Relaxed structures from a DFT study of these cases:
- the reaction Mo(NMe2)4 → C8H23MoN4* + H* (by C-H scission; Mo(NMe2)4 = tetrakis(dimethylamido)molybdenum) on bare W(110)
- the reaction Mo(NMe2)4 → Mo(NMe2)3* + NMe2* (Mo(NMe2)4 = tetrakis(dimethylamido)molybdenum) on bare W(110)
- tetrakis(dimethylamido)molybdenum adsorbed on bare W(110)

They can include metastable forms and reference structures, such as a clean host or a free molecule. Learned potentials proposed many of the starting structures, and made any amorphous part.

A slab (C8H24MoN4W64), relaxed in r2SCAN+rVV10 with the first 32 atoms held:
101
Lattice="10.9511 0 0 -3.6504 10.3248 0 0 0 27.5" pbc="T T F"
W 0.913 1.291 6
W 3.65 1.291 6
W 6.388 1.291 6
W 9.126 1.291 6
W 0 3.872 6
W 2.738 3.872 6
W 5.476 3.872 6
W 8.213 3.872 6
W -0.913 6.453 6
W 1.825 6.453 6
W 4.563 6.453 6
W 7.301 6.453 6
W -1.825 9.034 6
W 0.913 9.034 6
W 3.65 9.034 6
W 6.388 9.034 6
W 0 0 8.235
W 2.738 0 8.235
W 5.476 0 8.235
W 8.213 0 8.235
W -0.913 2.581 8.235
W 1.825 2.581 8.235
W 4.563 2.581 8.235
W 7.301 2.581 8.235
W -1.825 5.162 8.235
W 0.913 5.162 8.235
W 3.65 5.162 8.235
W 6.388 5.162 8.235
W -2.738 7.744 8.235
W 0 7.744 8.235
W 2.738 7.744 8.235
W 5.476 7.744 8.235
W 3.636 1.271 10.449
W 0.904 1.294 10.474
W 6.376 1.297 10.477
W 9.102 1.307 10.486
W -0.009 3.871 10.472
W 2.749 3.862 10.477
W 5.473 3.869 10.493
W 8.191 3.89 10.484
W 1.849 6.436 10.486
W 4.588 6.438 10.484
W -0.9 6.454 10.467
W 7.304 6.457 10.459
W -1.827 9.031 10.478
W 0.918 9.027 10.474
W 3.653 9.025 10.472
W 6.385 9.047 10.467
W -0.001 0.016 12.641
W 2.744 0.009 12.623
W 1.816 2.572 12.612
W 10.017 2.576 12.623
W -1.785 5.167 12.622
W 0.899 5.158 12.616
W 0.015 7.747 12.641
W 2.74 7.721 12.623
W -2.712 7.78 12.576
W 5.466 7.784 12.623
W 1.819 10.313 12.612
W 4.563 10.311 12.616
W 4.552 2.565 12.677
W 6.428 5.219 12.739
W 7.261 2.563 12.842
W 3.647 5.119 12.843
Mo 5.382 3.745 14.861
H 8.596 4.712 14.884
N 6.646 5.535 14.878
H 5.224 7.104 14.877
H 5.775 0.687 14.981
N 7.222 2.262 14.98
H 2.368 3.091 14.98
N 3.372 4.979 14.981
H 7.473 0.167 15.225
H 1.313 4.519 15.227
H 9.142 3.157 15.35
H 3.371 0.891 15.389
C 6.73 0.951 15.447
C 2.3 4.079 15.448
C 7.996 5.438 15.443
H 8.5 6.409 15.386
C 6.108 6.78 15.437
H 3.58 7.086 15.356
H 6.859 7.576 15.377
H 8.991 1.487 15.822
C 8.452 2.44 15.785
C 3.132 6.197 15.789
H 2.055 6.39 15.827
N 4.495 2.486 16.106
C 3.678 1.33 16.341
H 6.577 0.951 16.537
H 2.351 3.933 16.537
H 7.99 5.118 16.495
H 5.807 6.673 16.49
H 8.216 2.739 16.816
H 3.493 6.07 16.82
H 4.221 0.566 16.918
H 2.774 1.587 16.915
H 5.567 4.003 17.134
C 4.936 3.11 17.335
H 5.554 2.436 17.948
H 4.095 3.467 17.948

A slab (C8H24MoN4W64), relaxed in r2SCAN+rVV10 with the first 32 atoms held:
101
Lattice="10.9511 0 0 -3.6504 10.3248 0 0 0 27.5" pbc="T T F"
W 0.913 1.291 6
W 3.65 1.291 6
W 6.388 1.291 6
W 9.126 1.291 6
W 0 3.872 6
W 2.738 3.872 6
W 5.476 3.872 6
W 8.213 3.872 6
W -0.913 6.453 6
W 1.825 6.453 6
W 4.563 6.453 6
W 7.301 6.453 6
W -1.825 9.034 6
W 0.913 9.034 6
W 3.65 9.034 6
W 6.388 9.034 6
W 0 0 8.235
W 2.738 0 8.235
W 5.476 0 8.235
W 8.213 0 8.235
W -0.913 2.581 8.235
W 1.825 2.581 8.235
W 4.563 2.581 8.235
W 7.301 2.581 8.235
W -1.825 5.162 8.235
W 0.913 5.162 8.235
W 3.65 5.162 8.235
W 6.388 5.162 8.235
W -2.738 7.744 8.235
W 0 7.744 8.235
W 2.738 7.744 8.235
W 5.476 7.744 8.235
W 0.915 1.285 10.47
W 3.654 1.287 10.463
W 6.384 1.295 10.47
W 9.127 1.29 10.478
W -0.005 3.871 10.466
W 2.721 3.888 10.492
W 5.455 3.886 10.485
W 8.208 3.874 10.47
W -0.891 6.442 10.483
W 1.85 6.435 10.497
W 4.542 6.463 10.492
W 7.305 6.451 10.463
W -1.821 9.031 10.467
W 0.93 9.018 10.483
W 3.65 9.039 10.466
W 6.393 9.034 10.47
W 5.476 0.017 12.614
W 8.218 0.021 12.615
W 1.805 2.536 12.589
W 4.562 2.552 12.627
W 7.303 2.581 12.636
W 10.02 2.571 12.615
W 6.416 5.174 12.625
W 9.111 5.157 12.613
W -0.006 7.748 12.602
W -2.719 7.753 12.63
W 5.512 7.777 12.59
W -3.643 10.319 12.639
W -0.916 10.304 12.629
W 0.905 5.122 12.808
W 2.774 7.764 12.809
W 3.641 5.171 12.872
H 4.914 2.818 14.827
H 6.279 4.751 14.868
N 4.164 4.796 14.96
N 0.567 5.087 14.997
N 2.7 8.102 14.997
Mo 2.408 6.043 15.131
H 3.155 2.936 15.203
H 1.296 3.098 15.234
H -1.506 5.414 15.194
H 5.577 6.368 15.207
H 4.818 8.063 15.235
H 1.722 9.962 15.166
H -0.545 6.883 15.3
H 0.641 8.579 15.296
C 4.119 3.395 15.382
C 5.462 5.31 15.404
H -0.429 3.299 15.486
H 4.067 9.63 15.476
C -0.557 5.831 15.585
C 1.633 8.934 15.572
C 0.55 3.767 15.657
C 3.942 8.553 15.655
H 4.397 3.252 16.434
H 5.661 5.115 16.465
H 0.724 3.876 16.736
H -0.571 5.728 16.676
H 3.896 8.362 16.735
H 1.728 9.002 16.662
N 2.59 5.915 17.155
H 0.886 7.165 17.33
H 4.235 4.671 17.595
C 1.612 6.643 17.948
C 3.478 5.262 18.091
H 1.056 5.962 18.613
H 2.101 7.389 18.594
H 3.987 5.997 18.733
H 2.917 4.593 18.763

A slab (C8H24MoN4W64), relaxed in r2SCAN+rVV10 with the first 32 atoms held:
101
Lattice="10.9511 0 0 -3.6504 10.3248 0 0 0 27.5" pbc="T T F"
W 0.913 1.291 6
W 3.65 1.291 6
W 6.388 1.291 6
W 9.126 1.291 6
W 0 3.872 6
W 2.738 3.872 6
W 5.476 3.872 6
W 8.213 3.872 6
W -0.913 6.453 6
W 1.825 6.453 6
W 4.563 6.453 6
W 7.301 6.453 6
W -1.825 9.034 6
W 0.913 9.034 6
W 3.65 9.034 6
W 6.388 9.034 6
W 0 0 8.235
W 2.738 0 8.235
W 5.476 0 8.235
W 8.213 0 8.235
W -0.913 2.581 8.235
W 1.825 2.581 8.235
W 4.563 2.581 8.235
W 7.301 2.581 8.235
W -1.825 5.162 8.235
W 0.913 5.162 8.235
W 3.65 5.162 8.235
W 6.388 5.162 8.235
W -2.738 7.744 8.235
W 0 7.744 8.235
W 2.738 7.744 8.235
W 5.476 7.744 8.235
W 0.921 1.28 10.494
W 3.654 1.286 10.504
W 6.368 1.307 10.479
W 9.127 1.284 10.481
W 0.014 3.863 10.477
W 2.757 3.865 10.476
W 5.473 3.881 10.462
W 8.218 3.878 10.464
W 1.828 6.45 10.468
W -0.91 6.45 10.475
W 4.558 6.466 10.474
W 7.292 6.452 10.473
W -1.847 9.018 10.455
W 0.908 9.038 10.476
W 3.628 9.05 10.489
W 6.379 9.036 10.476
W 8.199 0.017 12.648
W 7.287 2.619 12.605
W 9.994 2.617 12.639
W 0.895 5.132 12.615
W 9.126 5.149 12.644
W 3.635 5.192 12.621
W 6.391 5.205 12.6
W -0.003 7.705 12.619
W 2.732 7.734 12.624
W 8.188 7.732 12.634
W 5.485 7.771 12.642
W 10.946 0.003 12.692
W -0.887 10.294 12.682
W 5.475 0.002 12.836
W 1.804 2.588 12.782
W 4.603 2.627 12.754
H 9.65 0.943 13.729
H -1.32 8.533 13.717
C 1.55 0.734 14.361
N 1.731 2.072 14.819
Mo 3.618 0.991 14.928
N 4.457 2.951 14.94
H 0.856 0.146 14.991
N 1.864 10.042 15.013
H 6.475 2.332 15.139
H 2.716 4.158 15.08
H 2.236 7.951 15.17
H 0.507 8.392 15.165
H 7.326 0.829 15.278
H 4.254 5.017 15.308
H 6.186 4.039 15.46
C 3.708 4.079 15.512
C 1.495 8.704 15.507
H -0.172 2.417 15.624
C 5.777 3.028 15.589
H 3.791 9.44 15.617
C 3.136 10.316 15.713
C 0.881 2.495 15.924
H 1.077 3.536 16.172
H -2.027 9.106 16.185
H 3.624 3.979 16.604
H 1.499 8.68 16.604
N 3.132 0.161 16.703
H 5.705 2.826 16.668
H 6.624 0.18 16.783
H 1.064 1.867 16.801
C -1.486 9.473 17.056
H -0.986 8.605 17.515
H 4.748 1.192 17.568
C 3.971 0.473 17.837
H -2.218 9.841 17.792
H 0.812 9.907 18.261
H 3.378 0.927 18.647

A slab (C8H24MoN4W64), relaxed in r2SCAN+rVV10 with the first 32 atoms held:
101
Lattice="10.9511 0 0 -3.6504 10.3248 0 0 0 27.5" pbc="T T F"
W 0.913 1.291 6
W 3.65 1.291 6
W 6.388 1.291 6
W 9.126 1.291 6
W 0 3.872 6
W 2.738 3.872 6
W 5.476 3.872 6
W 8.213 3.872 6
W -0.913 6.453 6
W 1.825 6.453 6
W 4.563 6.453 6
W 7.301 6.453 6
W -1.825 9.034 6
W 0.913 9.034 6
W 3.65 9.034 6
W 6.388 9.034 6
W 0 0 8.235
W 2.738 0 8.235
W 5.476 0 8.235
W 8.213 0 8.235
W -0.913 2.581 8.235
W 1.825 2.581 8.235
W 4.563 2.581 8.235
W 7.301 2.581 8.235
W -1.825 5.162 8.235
W 0.913 5.162 8.235
W 3.65 5.162 8.235
W 6.388 5.162 8.235
W -2.738 7.744 8.235
W 0 7.744 8.235
W 2.738 7.744 8.235
W 5.476 7.744 8.235
W 0.907 1.286 10.48
W 3.651 1.285 10.47
W 6.374 1.298 10.479
W 9.127 1.294 10.474
W 2.741 3.848 10.46
W -0.003 3.873 10.473
W 5.464 3.88 10.484
W 8.213 3.874 10.47
W 1.832 6.444 10.476
W -0.919 6.455 10.464
W 4.542 6.476 10.479
W 7.279 6.464 10.486
W -1.819 9.031 10.477
W 0.934 9.022 10.484
W 3.672 9.026 10.479
W 6.392 9.036 10.47
W 0.01 0.004 12.623
W 2.743 0.01 12.632
W 5.478 0.027 12.609
W 8.233 0.021 12.605
W 1.826 2.577 12.61
W 7.332 2.591 12.619
W 0.891 5.133 12.607
W 9.108 5.145 12.614
W 6.389 5.166 12.607
W -2.723 7.745 12.627
W -0.028 7.74 12.637
W 4.571 2.618 12.729
W 10.034 2.58 12.651
W 3.616 5.193 12.706
W 2.743 7.752 12.796
W 5.478 7.752 12.802
H 5.702 2.852 14.451
H 3.856 2.97 14.705
H 0.16 8.079 14.717
N 2.296 7.966 14.89
Mo 3.974 6.238 14.991
N 5.743 7.479 14.996
H 7.138 5.865 15.123
H 0.852 6.404 15.058
H 7.86 7.495 15.129
H 1.452 9.893 15.118
C 4.857 3.184 15.199
C 0.968 7.468 15.238
H 3.216 9.87 15.192
H 4.831 9.355 15.38
C 7.001 6.885 15.477
C 2.331 9.31 15.475
N 4.959 4.525 15.6
H 2.173 3.758 15.741
H 6.543 9.283 15.745
C 5.605 8.718 15.785
H 4.958 2.462 16.017
H 0.714 7.659 16.289
N 2.705 5.655 16.46
H 7.043 6.892 16.575
H 2.254 9.282 16.572
C 2.156 4.338 16.664
H 5.38 8.486 16.838
H 1.103 4.407 16.979
H 6.517 4.367 17.024
C 5.454 4.632 16.968
H 5.352 5.656 17.334
H 2.684 3.772 17.451
H 2.996 7.459 17.493
C 2.58 6.461 17.646
H 4.902 3.977 17.652
H 1.529 6.575 17.964
H 3.113 6.009 18.5

A slab (C8H24MoN4W64), relaxed in r2SCAN+rVV10 with the first 32 atoms held:
101
Lattice="10.9511 0 0 -3.6504 10.3248 0 0 0 27.5" pbc="T T F"
W 0.913 1.291 6
W 3.65 1.291 6
W 6.388 1.291 6
W 9.126 1.291 6
W 0 3.872 6
W 2.738 3.872 6
W 5.476 3.872 6
W 8.213 3.872 6
W -0.913 6.453 6
W 1.825 6.453 6
W 4.563 6.453 6
W 7.301 6.453 6
W -1.825 9.034 6
W 0.913 9.034 6
W 3.65 9.034 6
W 6.388 9.034 6
W 0 0 8.235
W 2.738 0 8.235
W 5.476 0 8.235
W 8.213 0 8.235
W -0.913 2.581 8.235
W 1.825 2.581 8.235
W 4.563 2.581 8.235
W 7.301 2.581 8.235
W -1.825 5.162 8.235
W 0.913 5.162 8.235
W 3.65 5.162 8.235
W 6.388 5.162 8.235
W -2.738 7.744 8.235
W 0 7.744 8.235
W 2.738 7.744 8.235
W 5.476 7.744 8.235
W 0.922 1.284 10.475
W 3.651 1.29 10.507
W 6.378 1.297 10.475
W 9.126 1.291 10.47
W 0.024 3.855 10.495
W 2.75 3.869 10.474
W 5.482 3.879 10.45
W 8.223 3.871 10.472
W -0.909 6.442 10.47
W 1.825 6.453 10.477
W 4.559 6.464 10.47
W 7.301 6.453 10.481
W -1.831 9.026 10.45
W 0.9 9.037 10.474
W 6.379 9.035 10.472
W 3.626 9.051 10.494
W 8.212 0.003 12.623
W -0.911 2.577 12.623
W 7.314 2.589 12.603
W -1.818 5.162 12.642
W 0.916 5.155 12.632
W 3.643 5.177 12.61
W 6.39 5.159 12.61
W -2.74 7.747 12.609
W 0.008 7.729 12.61
W 5.468 7.744 12.642
W 2.734 7.75 12.633
W 7.288 10.317 12.603
W 4.582 2.62 12.662
W -0.932 10.286 12.662
W 5.431 0.043 12.865
W 1.87 2.539 12.864
Mo 3.65 1.291 14.91
H 4.472 4.686 14.913
H -0.804 8.217 14.912
N 5.629 0.108 14.999
N 1.671 2.476 14.998
H 7.744 0.294 15.136
H -0.444 2.294 15.129
H 0.454 0.74 15.169
H 6.842 1.846 15.17
H 2.489 4.397 15.362
H 1.168 8.507 15.361
C 6.826 0.802 15.494
C 0.472 1.784 15.491
H 0.745 4.272 15.611
H 2.91 8.64 15.616
C 1.706 3.749 15.734
H 5.991 4.346 15.721
H -2.334 8.552 15.701
C 1.947 9.16 15.736
C 4.898 4.209 15.802
C -1.243 8.693 15.796
N 4.54 2.817 15.878
N -0.891 10.087 15.875
H 6.877 0.772 16.591
H 0.417 1.818 16.588
H 4.55 4.76 16.689
H -0.902 8.144 16.686
H 1.861 3.573 16.81
H 1.787 9.336 16.811
C 2.421 0.229 17.215
C 4.866 2.346 17.22
H 2.501 1.315 17.306
H 4.782 1.26 17.308
H 5.898 2.611 17.486
H -2.263 10.285 17.473
H 4.203 2.802 17.97
H -0.571 10.099 17.97

A slab (C8H24MoN4W64), relaxed in r2SCAN+rVV10 with the first 32 atoms held:
101
Lattice="10.9511 0 0 -3.6504 10.3248 0 0 0 27.5" pbc="T T F"
W 0.913 1.291 6
W 3.65 1.291 6
W 6.388 1.291 6
W 9.126 1.291 6
W 0 3.872 6
W 2.738 3.872 6
W 5.476 3.872 6
W 8.213 3.872 6
W -0.913 6.453 6
W 1.825 6.453 6
W 4.563 6.453 6
W 7.301 6.453 6
W -1.825 9.034 6
W 0.913 9.034 6
W 3.65 9.034 6
W 6.388 9.034 6
W 0 0 8.235
W 2.738 0 8.235
W 5.476 0 8.235
W 8.213 0 8.235
W -0.913 2.581 8.235
W 1.825 2.581 8.235
W 4.563 2.581 8.235
W 7.301 2.581 8.235
W -1.825 5.162 8.235
W 0.913 5.162 8.235
W 3.65 5.162 8.235
W 6.388 5.162 8.235
W -2.738 7.744 8.235
W 0 7.744 8.235
W 2.738 7.744 8.235
W 5.476 7.744 8.235
W 0.907 1.285 10.471
W 3.654 1.281 10.455
W 6.374 1.3 10.468
W 9.127 1.293 10.476
W 0.001 3.875 10.474
W 2.75 3.862 10.486
W 5.458 3.885 10.488
W 8.216 3.873 10.462
W 1.846 6.43 10.508
W -0.907 6.453 10.475
W 4.54 6.476 10.508
W 7.298 6.453 10.474
W -1.829 9.03 10.463
W 0.928 9.023 10.474
W 3.651 9.038 10.467
W 6.389 9.031 10.477
W 5.446 0.043 12.608
W 8.223 0.021 12.6
W -0.915 2.597 12.628
W 1.797 2.562 12.601
W 7.318 2.606 12.615
W -1.82 5.162 12.628
W 6.423 5.185 12.607
W -0.033 7.732 12.614
W 8.208 7.744 12.627
W -0.919 10.307 12.599
W 7.3 10.305 12.632
W 4.595 2.577 12.701
W 0.922 5.16 12.676
W 5.458 7.753 12.667
W 2.74 7.796 12.799
W 3.635 5.126 12.863
N 4.137 3.551 14.549
H 2.132 2.8 14.801
N 2.355 8.45 14.934
H 0.581 4.4 14.964
H 5.77 8.084 15.039
H 6.006 4.428 15.096
Mo 3.082 6.467 15.066
H 0.317 7.828 15.079
H 4.187 9.479 15.232
H 0.584 9.585 15.213
C 3.086 2.91 15.351
C 5.307 3.664 15.448
H 6.386 0.129 15.514
H 5.849 2.711 15.511
C 0.992 8.6 15.476
C 3.174 9.456 15.636
H 3.397 1.909 15.671
H 6.749 6.821 15.798
C 0.48 4.932 15.919
H -0.431 5.547 15.861
C 5.871 7.466 15.943
H 2.832 3.517 16.23
N 1.649 5.721 16.214
N 4.678 6.699 16.212
H 4.98 3.935 16.455
H 0.992 8.512 16.569
H 0.317 4.162 16.691
H 3.225 9.228 16.711
H 6.086 8.163 16.769
C 4.772 6.13 17.546
C 1.548 6.24 17.571
H 3.972 5.418 17.74
H 5.729 5.607 17.677
H 0.562 6.692 17.746
H 2.307 6.998 17.769
H 1.672 5.432 18.307
H 4.729 6.92 18.311

A slab (C8H24MoN4W64), relaxed in r2SCAN+rVV10 with the first 32 atoms held:
101
Lattice="10.9511 0 0 -3.6504 10.3248 0 0 0 27.5" pbc="T T F"
W 0.913 1.291 6
W 3.65 1.291 6
W 6.388 1.291 6
W 9.126 1.291 6
W 0 3.872 6
W 2.738 3.872 6
W 5.476 3.872 6
W 8.213 3.872 6
W -0.913 6.453 6
W 1.825 6.453 6
W 4.563 6.453 6
W 7.301 6.453 6
W -1.825 9.034 6
W 0.913 9.034 6
W 3.65 9.034 6
W 6.388 9.034 6
W 0 0 8.235
W 2.738 0 8.235
W 5.476 0 8.235
W 8.213 0 8.235
W -0.913 2.581 8.235
W 1.825 2.581 8.235
W 4.563 2.581 8.235
W 7.301 2.581 8.235
W -1.825 5.162 8.235
W 0.913 5.162 8.235
W 3.65 5.162 8.235
W 6.388 5.162 8.235
W -2.738 7.744 8.235
W 0 7.744 8.235
W 2.738 7.744 8.235
W 5.476 7.744 8.235
W 3.638 1.275 10.447
W 0.904 1.291 10.475
W 6.373 1.294 10.472
W 9.102 1.305 10.479
W 0 3.869 10.467
W 2.749 3.861 10.48
W 5.479 3.873 10.508
W 8.195 3.881 10.481
W 1.847 6.44 10.487
W 4.583 6.435 10.49
W -0.904 6.458 10.477
W 7.303 6.461 10.466
W -1.819 9.032 10.474
W 0.914 9.026 10.472
W 3.651 9.03 10.467
W 6.395 9.04 10.47
W -0.004 0.011 12.627
W 2.732 0.003 12.618
W 1.823 2.578 12.608
W 10.031 2.575 12.623
W -1.751 5.155 12.595
W 0.93 5.166 12.627
W 2.719 7.727 12.644
W 5.469 7.76 12.623
W 1.794 10.317 12.598
W 4.558 10.311 12.633
W 4.558 2.568 12.69
W -2.722 7.741 12.658
W 0 7.739 12.654
W 7.262 2.574 12.812
W 3.658 5.126 12.842
W 6.481 5.215 12.756
H 4.151 8.66 13.705
C 6.641 6.922 14.373
H 7.652 7.377 14.649
Mo 5.437 3.77 14.866
N 6.61 5.567 14.939
H 5.938 7.598 14.899
N 7.391 2.489 14.962
N 3.575 5.022 15.012
H 2.296 3.323 15.11
H 6.239 0.726 15.241
H 3.517 0.87 15.188
H 9.475 2.235 15.213
H 8.947 3.928 15.163
H 8.004 0.502 15.364
H 1.495 4.894 15.391
C 8.675 2.938 15.519
H 4.487 6.872 15.51
C 7.162 1.179 15.595
C 2.411 4.307 15.566
C 3.675 6.238 15.834
H 2.743 6.816 15.755
N 4.576 2.447 16.035
H 8.449 5.879 15.973
C 3.773 1.262 16.173
C 7.408 5.593 16.171
H 8.661 2.936 16.621
H 4.315 0.482 16.73
H 7.118 1.276 16.69
H 2.844 1.473 16.725
H 2.514 4.176 16.653
H 7.41 4.626 16.669
H 3.824 5.976 16.892
H 6.973 6.337 16.85
H 5.442 3.963 17.249
C 4.918 2.996 17.338
H 5.576 2.325 17.908
H 4.021 3.191 17.941
